Relaxed point defects in La2W3O12 (C2/c)

Each is one defect in a periodic cell, named by the atoms that it adds and removes. Nearby atoms may have rearranged, and its site needn't be the most stable one. Unless it was free, the lattice is the bulk crystal's, which may come from another functional.

O in place of one W atom (La12O73W17, charge +3, atomic moments summing to 2.5 μB), loosely relaxed in r2SCAN:
102
Lattice="0 11.8458 0 -0.0532 5.9229 -11.0504 -11.8534 5.9229 -0.0024" pbc="T T T"
O -4.643 8.241 -10.733
O -0.826 14.242 -10.658
O -1.289 8.443 -10.573
O -8.673 14.259 -10.557
O -1.406 11.321 -10.48
W -6.944 13.623 -10.523
W -10.919 19.584 -10.536
O -9.317 11.473 -10.377
O -5.274 17.403 -10.378
O -5.163 14.332 -10.278
La -2.943 13.273 -10.219
O -9.206 20.362 -10.232
La -10.817 13.436 -9.971
La -6.961 19.278 -10.004
O -4.492 11.284 -9.808
O -8.524 17.337 -9.771
O -1.548 5.954 -9.645
O -2.654 6.666 -9.435
O -6.913 12.8 -8.941
O -11.002 18.886 -8.893
O -6.365 9.383 -8.642
O -10.301 15.385 -8.586
W -4.894 10.303 -8.335
W -8.891 16.398 -8.261
O -3.528 9.187 -8.136
O -7.494 15.368 -7.942
O -2.78 14.178 -7.809
O -10.862 12.814 -7.687
O -1.116 16.172 -7.747
O -6.948 18.596 -7.678
O -2.852 12.846 -7.558
O -11.745 21.674 -7.526
O -5.173 11.302 -6.851
O -9.365 17.317 -6.765
O -1.6 5.151 -6.725
La -3.029 7.331 -6.657
La -6.982 13.317 -6.596
La -10.894 19.271 -6.527
O -0.801 8.352 -6.36
O -8.632 8.462 -6.413
O -0.726 11.386 -6.272
O -8.51 11.376 -6.181
O -4.629 17.212 -6.196
W -6.964 7.615 -6.113
O -5.221 8.233 -6.071
W -10.869 13.582 -6.078
O -4.714 14.308 -6.116
O -9.14 14.208 -5.977
W -2.979 13.733 -5.603
O -1.206 14.084 -5.627
O -2.75 9.464 -5.294
W -1.001 10.053 -5.17
O -10.478 9.384 -4.986
W -8.765 10.091 -5.011
O -6.669 15.49 -5.049
O -7.262 6.374 -4.916
O -11.091 12.276 -4.927
O -11.099 15.26 -4.869
W -4.953 16.049 -4.943
O -7.094 9.276 -4.737
O -3.268 12.317 -4.652
La -0.742 4.482 -4.457
La -4.877 10.272 -4.468
La -8.903 16.303 -4.453
O -2.457 6.357 -4.413
O -3.187 15.23 -4.449
O -6.427 12.339 -4.273
O -10.539 18.307 -4.192
O -1.054 10.764 -3.529
O -4.874 5.172 -3.439
O -8.801 10.903 -3.422
O -4.412 8.175 -3.27
O -8.344 14.25 -3.159
W -3.041 7.161 -2.88
O -0.367 2.617 -2.816
W -6.907 13.299 -2.813
W -10.882 7.371 -2.658
O -5.547 14.409 -2.53
O -1.759 8.273 -2.429
O -9.435 8.279 -2.251
O -0.949 5.228 -2.161
O -4.882 10.744 -2.068
O -8.949 16.844 -2.081
O -3.489 6.349 -1.297
O -7.273 12.383 -1.291
O -2.74 3.462 -1.204
O -11.38 6.392 -1.212
La -1.109 10.294 -1.2
O -2.726 12.382 -1.199
La -5.157 4.541 -1.108
La -8.891 10.423 -1.054
O -10.709 15.324 -0.755
W -0.945 4.246 -0.673
O -6.672 6.431 -0.663
O -6.705 9.4 -0.655
O -10.548 12.354 -0.599
W -8.979 16.091 -0.464
O -11.085 9.646 -0.403
W -4.95 10.125 -0.402
O -7.241 15.451 -0.4
O -3.178 9.596 -0.21
W -2.904 1.901 -0.143

O in place of one W atom (La12O73W17, charge +1, atomic moments summing to 0.9 μB), loosely relaxed in r2SCAN:
102
Lattice="0 11.8458 0 -0.0532 5.9229 -11.0504 -11.8534 5.9229 -0.0024" pbc="T T T"
W -2.803 7.656 -10.922
O -4.548 8.187 -10.646
W -6.98 13.575 -10.552
O -8.711 14.227 -10.593
O -0.827 14.283 -10.637
W -10.931 19.605 -10.548
O -1.238 8.598 -10.382
O -1.387 11.43 -10.439
O -9.299 11.462 -10.373
O -5.366 17.335 -10.409
O -5.232 14.327 -10.29
O -9.182 20.344 -10.273
La -2.968 13.317 -10.093
O -1.589 6.18 -9.978
La -6.897 19.277 -10.036
La -10.901 13.436 -9.947
O -4.518 11.307 -9.789
O -8.519 17.345 -9.78
O -2.809 6.603 -9.252
O -6.965 12.788 -8.949
O -10.965 18.912 -8.896
O -6.353 9.365 -8.645
O -10.319 15.411 -8.619
W -4.92 10.341 -8.312
W -8.909 16.415 -8.272
O -3.525 9.289 -8.032
O -2.655 14.225 -7.884
O -7.523 15.374 -7.949
O -1.063 16.327 -7.875
O -10.829 12.815 -7.659
O -6.953 18.616 -7.684
O -11.727 21.695 -7.679
O -2.904 12.748 -7.586
O -1.513 5.214 -6.756
O -5.3 11.305 -6.832
O -9.373 17.322 -6.768
La -2.998 7.334 -6.668
La -6.979 13.338 -6.597
La -10.938 19.28 -6.532
O -8.641 8.463 -6.407
O -0.762 8.368 -6.341
O -8.527 11.385 -6.173
O -0.644 11.354 -6.215
O -4.633 17.273 -6.196
W -6.964 7.627 -6.115
O -5.22 8.243 -6.055
O -4.756 14.312 -6.133
W -10.867 13.566 -6.041
O -9.147 14.223 -5.951
W -2.961 13.689 -5.86
O -1.189 14.088 -5.627
O -2.704 9.439 -5.238
W -0.966 10.053 -5.089
O -6.663 15.471 -5.059
O -10.494 9.408 -5.029
W -8.779 10.096 -5.011
W -4.924 16.045 -4.988
O -7.265 6.385 -4.917
O -11.103 12.251 -4.906
O -3.274 12.266 -4.893
O -11.096 15.217 -4.763
O -7.1 9.287 -4.742
O -3.16 15.267 -4.669
La -0.808 4.435 -4.452
La -4.847 10.29 -4.493
O -2.443 6.375 -4.392
La -8.872 16.296 -4.45
O -6.447 12.315 -4.281
O -10.505 18.276 -4.2
O -1.043 10.804 -3.466
O -4.856 5.058 -3.417
O -8.823 10.898 -3.414
O -4.331 8.214 -3.218
O -8.338 14.245 -3.144
O -0.349 2.545 -2.91
W -2.966 7.183 -2.832
W -6.922 13.253 -2.805
W -10.867 7.336 -2.668
O -5.548 14.316 -2.472
O -1.667 8.286 -2.391
O -9.435 8.283 -2.301
O -1.063 5.187 -2.16
O -4.928 10.782 -2.102
O -8.957 16.835 -2.084
O -3.477 6.358 -1.279
O -7.324 12.344 -1.288
O -11.371 6.41 -1.18
O -2.701 12.472 -1.215
La -5.025 4.422 -1.06
La -1.153 10.36 -1.102
O -2.691 3.413 -0.988
La -8.943 10.399 -1.046
O -6.743 9.326 -0.762
O -6.661 6.363 -0.656
O -10.711 15.345 -0.734
W -1.005 4.294 -0.6
O -10.593 12.358 -0.606
O -11.129 9.634 -0.473
W -5.016 10.087 -0.462
W -8.955 16.084 -0.46
O -7.212 15.45 -0.404
O -3.245 9.563 -0.27

O in place of one W atom (La12O73W17, charge -3, atomic moments summing to 0.9 μB), loosely relaxed in r2SCAN:
102
Lattice="0 11.8458 0 -0.0532 5.9229 -11.0504 -11.8534 5.9229 -0.0024" pbc="T T T"
O -4.697 8.303 -10.72
W -6.871 13.611 -10.585
O -8.617 14.227 -10.571
O -0.659 14.282 -10.573
O -5.362 17.229 -10.563
W -2.966 7.698 -10.544
W -10.801 19.511 -10.489
O -1.359 11.507 -10.429
O -5.15 14.36 -10.404
O -9.203 11.388 -10.329
O -1.282 8.512 -10.163
La -2.938 13.398 -10.19
O -9.085 20.275 -10.178
La -6.832 19.218 -10.047
La -10.826 13.342 -9.929
O -4.459 11.355 -9.83
O -8.516 17.239 -9.824
O -0.652 17.298 -9.683
O -6.846 12.851 -8.962
O -3.112 6.92 -8.949
O -10.871 18.636 -8.929
O -6.228 9.419 -8.652
O -2.469 15.254 -8.645
O -10.312 15.298 -8.47
W -4.924 10.536 -8.258
W -1.057 16.254 -8.273
W -8.92 16.373 -8.285
O -11.469 21.192 -7.999
O -7.508 15.378 -7.926
O -3.558 9.55 -7.74
O -3.134 12.691 -7.71
O -6.989 18.674 -7.7
O -10.578 12.585 -7.647
O -0.83 8.145 -6.852
O -1.497 5.295 -6.764
O -5.531 11.393 -6.777
O -9.308 17.352 -6.821
La -7.145 13.363 -6.562
La -3.018 7.386 -6.47
La -10.93 19.27 -6.536
O -8.719 8.485 -6.424
O -4.827 14.29 -6.34
O -8.575 11.376 -6.152
W -11.053 13.566 -6.227
O -4.656 17.252 -6.213
W -7.051 7.622 -6.094
W -3.116 13.482 -6.103
O -1.391 14.119 -6.077
O -5.344 8.239 -5.992
O -0.672 11.306 -6.049
O -9.321 14.266 -5.84
O -0.661 10.238 -5.309
O -11.22 15.527 -5.344
O -10.683 9.564 -5.208
O -6.733 15.411 -5.145
W -4.978 15.973 -5.055
W -8.923 10.08 -5.036
O -3.336 12.173 -4.953
O -11.432 12.405 -4.956
O -7.29 6.332 -4.935
O -7.248 9.241 -4.687
O -3.273 15.154 -4.749
O -3.116 8.783 -4.566
La -1.033 4.38 -4.417
La -4.94 10.224 -4.429
La -9.019 16.363 -4.424
O -10.15 18.523 -4.44
O -6.579 12.341 -4.278
O -2.586 6.31 -4.129
O -5.039 4.938 -3.471
O -9.003 10.87 -3.439
O -0.534 2.153 -3.326
O -8.296 14.336 -3.064
W -3.009 7.67 -2.932
O -11.555 17.066 -2.943
W -11.043 7.06 -2.782
W -6.928 13.262 -2.759
O -4.573 8.654 -2.528
O -5.514 14.272 -2.434
O -9.725 8.222 -2.293
O -1.535 8.42 -2.335
O -5.022 11.179 -2.198
O -0.753 4.783 -2.067
O -8.816 16.904 -2.027
O -3.41 6.557 -1.46
O -7.428 12.342 -1.276
La -4.929 4.5 -1.108
La -8.993 10.234 -1.107
La -0.866 10.48 -1.072
O -11.498 6.713 -0.963
O -6.722 9.326 -0.875
O -2.691 3.46 -0.779
W -4.948 10.105 -0.755
O -10.527 15.257 -0.764
O -6.593 6.357 -0.657
O -2.58 12.365 -0.662
O -10.5 12.347 -0.643
W -8.848 16.053 -0.464
W -0.962 4.195 -0.396
O -3.183 9.68 -0.446
O -7.119 15.405 -0.394
O -11.081 9.606 -0.099

O in place of one W atom (La12O73W17, charge -5, atomic moments summing to 0.8 μB), loosely relaxed in r2SCAN:
102
Lattice="0 11.8458 0 -0.0532 5.9229 -11.0504 -11.8534 5.9229 -0.0024" pbc="T T T"
O -4.637 8.313 -10.841
O -8.633 14.171 -10.801
W -2.904 7.676 -10.68
O -0.653 13.935 -10.747
W -6.898 13.635 -10.647
O -9.065 11.323 -10.369
O -1.373 11.32 -10.43
O -5.215 17.294 -10.399
O -8.86 20.181 -10.39
O -1.247 8.485 -10.344
O -5.151 14.383 -10.325
W -10.758 19.563 -10.246
O -0.413 17.452 -10.144
La -10.906 13.153 -9.976
La -2.848 13.369 -9.979
La -6.75 19.273 -9.987
O -4.411 11.42 -9.827
O -8.263 17.225 -9.812
O -3.127 6.969 -9.066
O -6.922 12.928 -8.993
O -10.582 18.2 -8.907
O -10.443 15.423 -8.799
O -6.058 9.471 -8.694
O -10.859 20.64 -8.715
W -9.175 16.556 -8.352
O -1.584 14.698 -8.31
W -4.798 10.615 -8.225
O -2.809 15.021 -7.871
O -3.45 9.594 -7.768
O -7.886 15.435 -7.824
O -3.271 12.536 -7.594
O -7.009 18.823 -7.595
O -10.775 12.877 -7.506
La -11.057 19.347 -6.817
O -5.578 11.363 -6.744
O -9.535 17.308 -6.703
La -2.973 7.24 -6.63
La -7.158 13.388 -6.621
O -1.675 5.567 -6.461
O -4.922 14.314 -6.314
O -8.757 8.441 -6.226
O -0.813 8.48 -6.245
O -8.626 11.345 -6.17
O -0.777 11.346 -6.16
O -4.804 17.251 -6.219
W -3.161 13.54 -6.066
W -7.033 7.686 -5.951
W -10.99 13.609 -5.906
O -5.289 8.25 -5.835
O -1.412 13.969 -5.795
O -9.244 14.2 -5.713
O -10.702 9.567 -5.181
O -6.789 15.385 -5.078
O -2.754 9.478 -4.952
W -8.961 10.127 -4.957
W -5.044 15.998 -5.025
W -1.037 10.154 -4.906
O -7.312 6.357 -4.834
O -3.51 12.319 -4.85
O -3.344 15.213 -4.77
La -1.105 4.52 -4.666
O -7.213 9.348 -4.672
O -11.249 12.324 -4.746
O -11.176 15.292 -4.591
La -4.963 10.342 -4.464
La -8.948 16.322 -4.46
O -6.563 12.355 -4.282
O -10.519 18.376 -4.335
O -2.753 6.487 -4.164
O -5.054 5.007 -3.453
O -8.94 11.057 -3.434
O -1.048 11.054 -3.377
O -0.488 2.548 -3.063
O -8.342 14.303 -3.008
W -10.86 7.529 -2.873
O -4.451 8.487 -2.888
W -6.905 13.308 -2.784
W -2.994 7.48 -2.703
O -9.428 8.59 -2.73
O -5.48 14.334 -2.57
O -1.543 8.452 -2.493
O -0.964 5.169 -2.162
O -4.873 10.979 -2.104
O -8.802 16.773 -2.091
O -11.061 6.522 -1.409
O -7.211 12.355 -1.283
O -3.348 6.494 -1.222
La -4.917 4.46 -1.09
O -2.669 3.418 -0.995
La -8.979 10.477 -1.02
La -0.859 10.427 -0.862
O -6.633 9.381 -0.827
O -2.623 12.298 -0.781
W -0.984 4.235 -0.652
O -6.518 6.397 -0.712
O -10.522 15.226 -0.655
O -11.134 9.469 -0.606
W -4.883 10.119 -0.537
O -6.998 15.425 -0.456
W -8.789 15.96 -0.486
O -3.143 9.507 -0.369
O -10.302 12.309 -0.423

O in place of one W atom (La12O73W17, charge -7, atomic moments summing to 0.9 μB), loosely relaxed in r2SCAN:
102
Lattice="0 11.8458 0 -0.0532 5.9229 -11.0504 -11.8534 5.9229 -0.0024" pbc="T T T"
O -4.618 8.309 -10.872
O -0.613 13.957 -10.78
O -8.616 14.209 -10.786
W -2.89 7.682 -10.684
W -6.875 13.664 -10.634
O -1.323 11.295 -10.459
O -8.843 20.191 -10.47
O -1.229 8.483 -10.356
O -9.078 11.333 -10.424
O -5.222 17.327 -10.394
O -5.165 14.43 -10.282
W -10.737 19.56 -10.277
O -0.398 5.62 -10.159
La -10.886 13.169 -9.989
O -4.366 11.339 -9.905
La -6.727 19.38 -9.949
La -2.831 13.336 -9.822
O -8.277 17.27 -9.783
O -3.114 6.976 -9.072
O -6.933 12.936 -8.992
O -10.648 18.173 -8.954
O -10.463 15.423 -8.8
O -10.718 20.65 -8.781
O -6.014 9.549 -8.73
O -1.383 14.259 -8.276
W -9.217 16.588 -8.35
W -4.712 10.696 -8.185
O -2.743 14.695 -7.787
O -7.929 15.47 -7.795
O -3.478 9.529 -7.705
O -3.523 12.304 -7.658
O -7.002 18.869 -7.582
O -10.767 12.856 -7.524
La -11.229 19.4 -6.868
O -5.708 11.272 -6.708
O -9.588 17.347 -6.707
La -3.006 7.242 -6.604
La -7.122 13.373 -6.608
O -1.653 5.604 -6.442
O -4.954 14.358 -6.369
O -0.801 8.493 -6.283
O -8.777 8.475 -6.211
O -0.81 11.322 -6.164
O -4.791 17.253 -6.233
O -8.66 11.355 -6.131
W -3.159 13.565 -6.126
W -7.064 7.717 -5.932
W -11.002 13.598 -5.931
O -5.314 8.246 -5.776
O -1.365 14.017 -5.678
O -9.263 14.197 -5.718
O -10.719 9.573 -5.129
O -3.504 12.192 -4.998
O -6.819 15.373 -5.05
W -5.064 15.99 -5.043
O -2.731 9.389 -4.903
W -8.98 10.139 -4.914
W -1.05 10.145 -4.892
O -7.356 6.368 -4.838
O -11.269 12.326 -4.759
La -1.147 4.482 -4.669
O -3.391 15.178 -4.749
O -7.242 9.363 -4.623
O -11.195 15.286 -4.582
La -4.942 10.382 -4.497
La -8.965 16.331 -4.498
O -6.584 12.374 -4.259
O -10.566 18.386 -4.322
O -2.776 6.485 -4.144
O -5.077 5.001 -3.457
O -8.962 11.098 -3.399
O -1.06 11.057 -3.368
O -0.487 2.574 -2.972
O -8.359 14.331 -2.964
W -10.853 7.548 -2.862
O -4.449 8.518 -2.85
W -6.915 13.331 -2.763
W -2.99 7.507 -2.695
O -9.404 8.593 -2.746
O -5.478 14.334 -2.552
O -1.52 8.458 -2.481
O -0.932 5.185 -2.182
O -4.854 11.025 -2.096
O -8.782 16.829 -2.146
O -11.03 6.524 -1.409
O -7.194 12.374 -1.264
O -3.323 6.507 -1.234
La -4.889 4.494 -1.083
O -2.644 3.414 -1.021
La -8.944 10.494 -1.015
La -0.863 10.411 -0.857
O -6.615 9.403 -0.841
O -2.605 12.302 -0.784
W -0.955 4.223 -0.69
O -6.491 6.439 -0.715
O -10.505 15.245 -0.735
O -11.1 9.464 -0.612
W -8.785 15.983 -0.555
W -4.873 10.155 -0.536
O -10.246 12.327 -0.489
O -6.991 15.466 -0.498
O -3.146 9.534 -0.351

La in place of one O atom (La13O71W18, charge +1), loosely relaxed in r2SCAN:
102
Lattice="0 11.8458 0 -0.0532 5.9229 -11.0504 -11.8534 5.9229 -0.0024" pbc="T T T"
O -4.695 8.355 -10.598
O -0.845 14.087 -10.606
O -8.719 14.186 -10.56
W -6.972 13.553 -10.521
O -5.337 17.298 -10.513
W -3.006 7.651 -10.441
O -9.329 11.349 -10.253
O -1.517 11.293 -10.313
O -5.283 14.378 -10.271
W -10.971 19.404 -10.305
La -3.064 13.376 -10.061
O -1.391 8.552 -10.012
La -10.928 13.285 -9.998
La -6.927 19.189 -10.008
O -9.243 20.142 -10.035
O -4.59 11.326 -9.844
O -8.533 17.224 -9.736
O -0.654 17.214 -9.625
O -6.966 12.717 -8.952
O -3.155 6.79 -8.897
O -11.219 18.384 -8.801
O -10.52 15.441 -8.712
O -6.267 9.335 -8.556
O -2.532 15.236 -8.617
W -4.891 10.396 -8.326
W -1.023 16.103 -8.262
W -8.961 16.262 -8.287
O -11.418 20.994 -8.227
O -7.547 15.219 -8.085
O -3.351 9.492 -8.03
La -0.945 10.383 -7.999
O -2.723 12.505 -7.706
O -6.856 18.7 -7.657
O -0.401 7.993 -7.212
O -5.305 11.392 -6.889
O -9.23 17.301 -6.852
O -1.304 5.27 -6.8
La -2.899 7.328 -6.572
La -7.072 13.366 -6.585
O -4.598 14.275 -6.516
La -10.867 19.234 -6.439
O -8.613 8.443 -6.347
O -8.635 11.512 -6.216
W -2.928 13.519 -6.196
O -1.27 14.334 -6.2
O -9.393 14.514 -6.152
O -4.481 17.279 -6.182
W -6.84 7.709 -6.093
O -5.078 8.312 -6.06
O -0.48 11.405 -5.984
W -11.195 14.023 -5.667
O -2.467 9.482 -5.311
O -10.574 9.591 -5.289
O -6.543 15.345 -5.257
W -8.813 10.118 -5.159
W -4.807 15.957 -5.075
O -7.074 6.456 -4.905
O -7.017 9.446 -4.936
O -3.159 12.327 -4.939
O -11.557 12.496 -4.794
O -3.15 15.154 -4.757
W -0.774 9.981 -4.668
La -4.758 10.381 -4.588
La -0.869 4.451 -4.478
La -8.726 16.321 -4.442
O -6.395 12.276 -4.329
O -10.154 18.31 -4.283
O -2.561 6.404 -4.231
O -10.845 15.278 -4.14
O -4.976 4.849 -3.459
O -8.872 10.739 -3.481
O -0.402 2.318 -3.297
O -4.357 8.358 -3.242
O -8.193 14.183 -3.246
O -0.38 11.281 -3.119
W -11.071 7.04 -2.77
W -2.895 7.474 -2.833
O -1.538 8.679 -2.806
W -6.888 13.105 -2.783
O -5.539 14.135 -2.293
O -9.726 8.108 -2.235
O -5.044 10.904 -2.206
O -0.922 5.088 -2.089
O -8.973 16.715 -1.947
O -3.277 6.531 -1.337
O -7.485 12.217 -1.31
La -5.094 4.38 -1.101
La -9.047 10.196 -1.128
O -11.476 6.489 -0.992
La -1.012 10.401 -1.036
O -2.696 3.325 -0.928
O -6.766 9.275 -0.865
W -1.108 4.198 -0.576
O -6.628 6.35 -0.639
O -3.328 9.423 -0.602
W -5.063 10.079 -0.62
O -2.619 12.318 -0.56
O -10.701 15.175 -0.579
O -11.297 9.412 -0.39
O -10.609 12.252 -0.45
O -7.262 15.325 -0.296
W -9.013 15.956 -0.345

La in place of one O atom (La13O71W18, charge +3), loosely relaxed in r2SCAN:
102
Lattice="0 11.8458 0 -0.0532 5.9229 -11.0504 -11.8534 5.9229 -0.0024" pbc="T T T"
O -4.631 8.369 -10.604
W -7.012 13.56 -10.551
O -8.778 14.16 -10.648
O -1.512 11.296 -10.481
O -0.813 14.154 -10.501
W -2.961 7.633 -10.437
O -5.329 17.342 -10.431
O -9.389 11.335 -10.306
O -5.295 14.348 -10.264
W -10.956 19.395 -10.34
La -3.088 13.368 -10.068
O -1.374 8.572 -10.01
La -10.905 13.288 -10.044
La -6.894 19.216 -9.962
O -9.27 20.144 -10.014
O -4.591 11.318 -9.786
O -0.62 17.232 -9.693
O -8.526 17.279 -9.705
O -7.034 12.738 -8.975
O -3.113 6.76 -8.902
O -10.515 15.46 -8.786
O -11.21 18.392 -8.818
O -6.222 9.298 -8.512
O -2.487 15.205 -8.527
W -4.863 10.378 -8.277
La -0.974 10.391 -8.323
W -1.003 16.151 -8.298
W -8.978 16.291 -8.283
O -7.599 15.219 -8.09
O -11.392 21.081 -8.129
O -3.305 9.489 -7.971
O -2.673 12.504 -7.749
O -6.875 18.704 -7.584
O -0.351 8.118 -7.174
O -1.274 5.314 -6.837
O -5.298 11.372 -6.849
O -9.265 17.286 -6.806
La -2.951 7.306 -6.567
La -7.02 13.329 -6.606
O -4.614 14.216 -6.498
La -10.765 19.322 -6.532
O -8.588 8.488 -6.307
O -0.396 11.257 -6.155
O -8.616 11.497 -6.193
W -2.898 13.493 -6.216
O -9.431 14.491 -6.165
O -4.521 17.262 -6.238
O -1.185 14.174 -6.092
W -6.847 7.717 -6.03
O -5.083 8.312 -5.988
W -11.163 14.033 -5.637
O -6.57 15.354 -5.303
O -2.438 9.403 -5.182
O -10.524 9.573 -5.14
W -8.776 10.171 -5.055
W -4.812 15.928 -5.14
O -3.09 12.237 -5.019
O -3.116 15.145 -4.867
O -7.131 6.464 -4.838
O -7.019 9.442 -4.823
W -0.838 10.196 -4.771
O -11.528 12.542 -4.789
La -0.904 4.421 -4.539
La -4.762 10.356 -4.471
La -8.654 16.346 -4.42
O -2.558 6.345 -4.307
O -6.353 12.272 -4.305
O -10.943 15.43 -4.247
O -10.433 18.255 -4.207
O -4.938 4.803 -3.516
O -8.797 10.943 -3.441
O -8.268 14.158 -3.33
O -4.283 8.333 -3.154
O -1.063 10.992 -3.166
O -0.421 2.475 -3.114
W -2.941 7.257 -2.782
W -6.946 13.117 -2.803
W -10.9 7.35 -2.731
O -9.491 8.365 -2.452
O -1.558 8.281 -2.396
O -5.631 14.186 -2.331
O -0.992 5.209 -2.22
O -5.023 10.878 -2.115
O -8.871 16.686 -1.984
O -3.473 6.33 -1.306
O -7.481 12.287 -1.267
O -11.288 6.433 -1.202
La -5.111 4.388 -1.101
La -9.001 10.346 -1.072
O -2.647 3.283 -1.04
La -1.058 10.284 -0.969
W -1.114 4.21 -0.772
O -6.79 9.341 -0.761
O -6.654 6.357 -0.658
O -10.666 15.113 -0.674
O -11.33 9.349 -0.585
O -2.539 12.317 -0.561
W -5.054 10.099 -0.509
O -10.649 12.225 -0.485
O -3.311 9.48 -0.42
W -9.009 15.939 -0.379
O -7.268 15.326 -0.236

La in place of one O atom (La13O71W18, charge +5), loosely relaxed in r2SCAN:
102
Lattice="0 11.8458 0 -0.0532 5.9229 -11.0504 -11.8534 5.9229 -0.0024" pbc="T T T"
O -4.604 8.274 -10.715
O -0.658 14.228 -10.742
W -2.885 7.657 -10.599
O -5.381 17.256 -10.644
W -10.76 19.57 -10.625
O -1.246 11.308 -10.49
O -9.102 11.412 -10.55
O -8.435 14.267 -10.525
O -9.077 20.379 -10.368
O -1.138 8.479 -10.331
W -6.805 13.495 -10.335
O -5.242 14.43 -10.073
La -6.848 19.279 -10.08
La -10.723 13.299 -9.952
La -2.847 13.403 -9.877
O -0.459 5.483 -9.815
O -4.45 11.422 -9.805
O -8.448 17.308 -9.824
O -2.91 6.903 -8.996
O -10.853 18.828 -9.009
O -6.926 12.569 -8.841
O -6.351 9.448 -8.74
O -10.294 15.371 -8.704
O -2.306 15.431 -8.682
W -5.016 10.522 -8.321
W -8.914 16.394 -8.317
W -0.99 16.517 -8.265
O -3.667 9.478 -7.902
O -7.568 15.324 -7.924
O -6.908 18.497 -7.754
O -11.528 21.413 -7.705
O -11.039 12.75 -7.634
O -3.089 12.921 -7.535
O -1.606 5.521 -6.772
O -5.473 11.421 -6.801
O -9.42 17.314 -6.829
La -3.165 7.442 -6.584
La -11.058 19.229 -6.625
O -8.576 8.531 -6.512
La -7.099 13.357 -6.512
W -7.083 7.557 -6.255
O -0.94 8.405 -6.307
O -0.794 11.372 -6.17
O -4.858 14.454 -6.18
O -5.462 8.35 -5.965
O -8.499 11.276 -6.023
W -11.08 13.547 -6.025
O -4.841 17.363 -6.01
W -3.165 13.68 -5.927
O -9.339 14.154 -5.947
O -1.383 14.216 -5.821
O -2.872 9.464 -5.063
W -1.114 10.089 -5.018
O -6.795 15.43 -4.999
O -10.524 9.262 -4.947
O -11.316 12.238 -4.879
O -7.501 18.23 -4.944
W -8.86 10.061 -4.82
O -3.428 12.361 -4.807
W -5.08 16.102 -4.831
O -11.258 15.202 -4.729
La -0.926 4.346 -4.633
La -4.966 10.499 -4.618
O -3.332 15.403 -4.582
La -9.076 16.19 -4.527
O -7.307 9.127 -4.322
O -2.579 6.452 -4.177
O -6.603 12.424 -4.224
O -10.633 18.353 -4.195
O -1.123 10.889 -3.434
O -5.335 5.271 -3.308
O -9.06 10.989 -3.325
O -8.418 14.411 -2.971
O -0.367 2.753 -2.787
W -6.927 13.464 -2.789
La -7.062 7.171 -2.735
W -10.871 7.502 -2.724
O -5.457 14.463 -2.653
W -2.065 6.746 -2.51
O -1.293 8.305 -2.452
O -9.264 8.26 -2.364
O -4.723 10.597 -2.265
O -0.959 5.293 -2.163
O -8.597 17.087 -2.226
O -11.257 6.476 -1.318
O -3.416 6.638 -1.347
O -7.196 12.42 -1.343
O -6.488 8.997 -1.103
La -1.004 10.379 -1.071
La -4.876 4.379 -1.038
La -8.803 10.46 -1.016
O -10.515 15.357 -0.983
O -2.592 3.405 -0.945
O -10.436 12.319 -0.688
O -2.586 12.275 -0.675
W -8.817 16.078 -0.689
O -6.451 6.334 -0.563
W -4.905 9.975 -0.606
O -7.105 15.373 -0.595
W -0.89 4.079 -0.531
O -10.993 9.502 -0.498
O -3.188 9.402 -0.354

La in place of one O atom (La13O71W18, charge +2, atomic moments summing to 0.9 μB), loosely relaxed in r2SCAN:
102
Lattice="0 11.8458 0 -0.0532 5.9229 -11.0504 -11.8534 5.9229 -0.0024" pbc="T T T"
O -4.666 8.389 -10.585
O -0.835 14.133 -10.571
O -8.725 14.183 -10.587
W -6.974 13.557 -10.537
O -5.34 17.322 -10.508
W -2.988 7.666 -10.422
O -1.518 11.323 -10.383
O -9.339 11.34 -10.266
O -5.287 14.385 -10.268
W -10.966 19.407 -10.32
La -3.07 13.394 -10.053
O -1.394 8.59 -9.979
La -10.902 13.29 -10.017
La -6.924 19.206 -10.014
O -9.254 20.142 -10.031
O -4.579 11.331 -9.837
O -8.526 17.235 -9.759
O -0.646 17.227 -9.625
O -6.972 12.715 -8.971
O -3.144 6.788 -8.89
O -11.228 18.387 -8.811
O -10.527 15.451 -8.732
O -6.268 9.337 -8.554
O -2.509 15.213 -8.544
W -4.894 10.399 -8.324
W -1.006 16.119 -8.256
W -8.967 16.273 -8.315
O -11.406 21.018 -8.178
La -0.986 10.399 -8.148
O -7.587 15.197 -8.096
O -3.355 9.496 -7.999
O -2.698 12.488 -7.715
O -6.861 18.7 -7.661
O -0.389 8.104 -7.112
O -5.312 11.393 -6.887
O -9.224 17.29 -6.858
O -1.277 5.276 -6.786
La -2.923 7.328 -6.564
La -7.048 13.345 -6.602
O -4.612 14.242 -6.505
La -10.825 19.229 -6.47
O -8.62 8.445 -6.362
O -8.65 11.516 -6.217
W -2.921 13.497 -6.197
O -4.491 17.274 -6.204
W -6.85 7.705 -6.097
O -1.229 14.226 -6.134
O -9.422 14.5 -6.132
O -5.088 8.303 -6.046
O -0.416 11.188 -6.017
W -11.161 14.019 -5.584
O -10.582 9.569 -5.281
O -6.559 15.353 -5.291
O -2.503 9.429 -5.208
W -8.825 10.12 -5.162
W -4.813 15.939 -5.113
O -3.133 12.28 -4.963
O -7.097 6.452 -4.907
O -7.035 9.442 -4.939
O -11.504 12.484 -4.784
O -3.133 15.146 -4.815
W -0.836 10.018 -4.594
La -4.794 10.368 -4.566
La -0.886 4.398 -4.485
La -8.707 16.34 -4.436
O -6.401 12.287 -4.324
O -10.209 18.285 -4.297
O -2.551 6.422 -4.233
O -10.877 15.266 -4.098
O -4.955 4.811 -3.486
O -8.883 10.747 -3.489
O -0.413 2.317 -3.235
O -4.388 8.341 -3.206
O -8.193 14.215 -3.248
O -0.437 11.26 -3.105
W -11.053 7.048 -2.756
W -2.903 7.486 -2.831
O -1.552 8.706 -2.766
W -6.894 13.126 -2.783
O -9.707 8.109 -2.265
O -5.538 14.137 -2.28
O -5.034 10.905 -2.194
O -0.901 5.125 -2.147
O -8.971 16.749 -1.963
O -3.267 6.531 -1.345
O -7.495 12.23 -1.319
La -5.086 4.391 -1.111
La -9.042 10.223 -1.138
O -2.663 3.323 -0.971
O -11.444 6.466 -1.001
La -1.026 10.398 -0.975
O -6.77 9.296 -0.853
O -6.617 6.359 -0.657
W -1.101 4.221 -0.646
O -3.325 9.443 -0.561
W -5.065 10.094 -0.602
O -10.687 15.158 -0.618
O -10.627 12.25 -0.465
O -2.594 12.341 -0.547
O -11.31 9.403 -0.437
W -9.015 15.963 -0.373
O -7.269 15.33 -0.315
